Relaxed point defects in ScMo2Tc2Ti2 (R-3m)

Each is one defect in a periodic cell, named by the atoms that it adds and removes. Nearby atoms may have rearranged, and its site needn't be the most stable one. Unless it was free, the lattice is the bulk crystal's, which may come from another functional.

One Sc vacancy (Mo14Sc6Tc14Ti14), relaxed in r2SCAN:
48
Lattice="-2.2052 -6.3658 6.5833 -6.6155 -1.2732 -6.5833 4.4103 -5.0926 -6.5833" pbc="T T T"
Mo -2.205 -6.378 -10.297
Ti -4.396 -7.61 -8.386
Ti -0.011 -7.649 -8.375
Ti -2.206 -3.852 -8.368
Tc -2.227 -6.368 -7.63
Sc -2.208 -8.914 -6.574
Sc -4.494 -5.058 -6.57
Sc -0.002 -5.1 -6.578
Tc -2.268 -11.508 -5.579
Tc 2.278 -3.874 -5.584
Tc -4.428 -7.635 -5.542
Tc 0.052 -7.636 -5.543
Tc -2.258 -3.811 -5.55
Ti -4.404 -10.219 -4.779
Ti -2.219 -6.355 -4.785
Ti 2.264 -6.344 -4.792
Ti -4.468 -2.536 -4.796
Mo -6.625 -8.932 -3.651
Mo 0.005 -5.075 -3.667
Mo -2.214 -1.271 -3.657
Mo -2.195 -8.921 -3.635
Mo 2.196 -8.926 -3.598
Mo -4.404 -5.108 -3.606
Mo -2.202 -11.478 -2.956
Mo -6.618 -3.841 -2.99
Mo -4.415 -7.663 -2.937
Mo 0.015 -7.627 -2.95
Mo -2.207 -3.793 -2.932
Mo 2.198 -3.814 -2.947
Ti 0.014 -10.199 -1.806
Ti -6.625 -6.387 -1.805
Ti -2.204 -6.354 -1.796
Ti -0.008 -2.514 -1.822
Tc 0.006 -5.119 -1.066
Tc 2.214 -9.019 -0.986
Tc -2.199 -8.93 -1.044
Tc -6.702 -8.848 -0.998
Tc -4.402 -5.081 -1.023
Tc -2.122 -1.2 -1
Sc 0.009 -7.662 -0.001
Sc -4.415 -7.638 0.001
Sc -2.115 -3.778 0.014
Tc 0.002 -0.025 -0.026
Tc -2.188 -6.346 1.052
Ti -2.22 -8.908 1.788
Ti -4.387 -5.075 1.792
Ti -0.002 -5.135 1.826
Mo -2.206 -6.379 3.675

One Ti vacancy (Mo14Sc7Tc14Ti13), relaxed in r2SCAN:
48
Lattice="-2.2052 -6.3658 6.5833 -6.6155 -1.2732 -6.5833 4.4103 -5.0926 -6.5833" pbc="T T T"
Mo -2.191 -6.365 -10.233
Ti -4.395 -7.645 -8.373
Ti -2.184 -3.83 -8.364
Tc -2.24 -6.354 -7.553
Sc -4.433 -5.094 -6.594
Sc -2.083 -8.838 -6.54
Sc -0.007 -5.245 -6.541
Tc -2.173 -11.422 -5.542
Tc -4.363 -7.637 -5.538
Tc -2.184 -3.879 -5.549
Tc 2.194 -3.861 -5.533
Tc -6.636 -3.824 -5.538
Ti -4.385 -10.167 -4.788
Ti -4.39 -2.552 -4.798
Ti 2.263 -6.351 -4.749
Tc -2.251 -6.343 -4.688
Mo -4.361 -5.124 -3.671
Mo -2.196 -1.295 -3.665
Mo -6.6 -8.917 -3.634
Mo -2.213 -8.894 -3.62
Mo 2.227 -8.926 -3.593
Mo -0.027 -5.107 -3.627
Mo 0.006 -7.651 -3.02
Mo 2.221 -3.829 -2.952
Mo -2.206 -11.485 -2.94
Mo -4.414 -7.652 -2.93
Mo -6.599 -3.801 -2.943
Mo -2.201 -3.809 -2.929
Ti -4.401 -2.562 -1.898
Ti -0.02 -10.213 -1.794
Ti -2.193 -6.366 -1.788
Ti -6.598 -6.344 -1.787
Ti -0.001 -2.562 -1.791
Tc -4.388 -5.124 -1.067
Tc -6.599 -8.915 -1.036
Tc -2.196 -8.947 -1.033
Tc 2.232 -8.893 -1.025
Tc -0.02 -5.108 -1.039
Tc -2.177 -1.267 -1.049
Sc 0.001 -7.661 0.003
Sc -8.798 -7.628 0.003
Sc -4.394 -7.649 0.007
Sc -2.284 -3.766 0.027
Tc -2.208 -6.351 1.041
Ti -2.199 -8.949 1.797
Ti -4.395 -5.146 1.839
Ti -0.007 -5.107 1.805
Mo -2.197 -6.38 3.636

One Mo vacancy (Mo13Sc7Tc14Ti14), relaxed in r2SCAN:
48
Lattice="-2.2052 -6.3658 6.5833 -6.6155 -1.2732 -6.5833 4.4103 -5.0926 -6.5833" pbc="T T T"
Sc -2.205 -6.366 -13.127
Tc -2.205 -6.366 -7.847
Sc -2.198 -8.888 -6.635
Sc -4.393 -5.111 -6.635
Sc -0.024 -5.099 -6.635
Tc -4.4 -7.646 -5.581
Tc 0.002 -7.627 -5.581
Tc -2.216 -3.824 -5.581
Tc -2.181 -11.447 -5.549
Tc -6.618 -3.846 -5.549
Tc 2.184 -3.804 -5.549
Ti -4.402 -10.194 -4.835
Ti -2.205 -6.366 -4.827
Ti 2.209 -6.354 -4.835
Ti -4.422 -2.549 -4.835
Mo -2.196 -8.923 -3.656
Mo -4.424 -5.095 -3.656
Mo 0.005 -5.079 -3.656
Mo -6.62 -8.926 -3.647
Mo 2.22 -8.909 -3.647
Mo -2.215 -1.262 -3.647
Mo -2.212 -11.466 -3.044
Mo -4.408 -7.647 -2.976
Mo 0.006 -7.633 -2.976
Mo -6.618 -3.81 -3.044
Mo -2.213 -3.817 -2.976
Mo 2.216 -3.822 -3.044
Ti -4.404 -10.154 -1.824
Ti 0.012 -10.182 -1.827
Ti -6.619 -6.377 -1.827
Ti -2.205 -6.366 -1.823
Ti 2.176 -6.376 -1.824
Ti -4.386 -2.567 -1.824
Ti -0.008 -2.538 -1.827
Tc -2.199 -8.911 -1.075
Tc -4.412 -5.098 -1.075
Tc -0.004 -5.088 -1.075
Tc -6.626 -8.914 -1.041
Tc 2.213 -8.921 -1.041
Tc -2.201 -1.262 -1.041
Sc -4.398 -7.643 -0.018
Sc -0.002 -7.627 -0.018
Sc -2.214 -3.828 -0.018
Tc -2.205 -6.366 1.034
Ti -2.2 -8.913 1.792
Ti -4.413 -5.097 1.792
Ti -0.002 -5.088 1.792
Mo -2.205 -6.366 3.65

One Tc vacancy (Mo14Sc7Tc13Ti14), relaxed in r2SCAN:
48
Lattice="-2.2052 -6.3658 6.5833 -6.6155 -1.2732 -6.5833 4.4103 -5.0926 -6.5833" pbc="T T T"
Mo -2.205 -6.366 -10.162
Sc -2.201 -8.799 -6.611
Sc -4.315 -5.153 -6.611
Sc -0.1 -5.145 -6.611
Tc -2.214 -11.429 -5.563
Tc -6.586 -3.827 -5.563
Tc 2.184 -3.841 -5.563
Tc -4.434 -7.657 -5.543
Tc 0.027 -7.65 -5.543
Tc -2.209 -3.79 -5.543
Ti -4.4 -10.17 -4.804
Ti 2.187 -6.364 -4.804
Ti -4.402 -2.563 -4.804
Ti -2.205 -6.366 -4.698
Mo -2.208 -8.895 -3.655
Mo -4.394 -5.099 -3.655
Mo -0.014 -5.104 -3.655
Mo -6.613 -8.905 -3.649
Mo 2.198 -8.914 -3.649
Mo -2.2 -1.279 -3.649
Mo -2.192 -11.448 -2.993
Mo -6.613 -3.836 -2.993
Mo 2.19 -3.813 -2.993
Mo -4.41 -7.631 -2.934
Mo -0.007 -7.643 -2.934
Mo -2.198 -3.823 -2.934
Ti -0.021 -10.203 -1.807
Ti -4.411 -10.148 -1.844
Ti -2.205 -6.366 -1.795
Ti 2.174 -6.385 -1.844
Ti -6.62 -6.339 -1.807
Ti -4.378 -2.564 -1.844
Ti 0.026 -2.556 -1.807
Tc -6.602 -8.936 -1.063
Tc 2.219 -8.888 -1.063
Tc -2.233 -1.273 -1.063
Tc -2.232 -8.943 -1.049
Tc -4.424 -5.054 -1.049
Tc 0.04 -5.1 -1.049
Sc -0.01 -7.654 -0.018
Sc -4.418 -7.623 -0.018
Sc -2.187 -3.821 -0.018
Tc -2.205 -6.366 1.036
Ti -2.206 -8.925 1.772
Ti -4.421 -5.086 1.772
Ti 0.012 -5.087 1.772
Mo -2.205 -6.366 3.616
Sc -2.205 -6.366 6.564
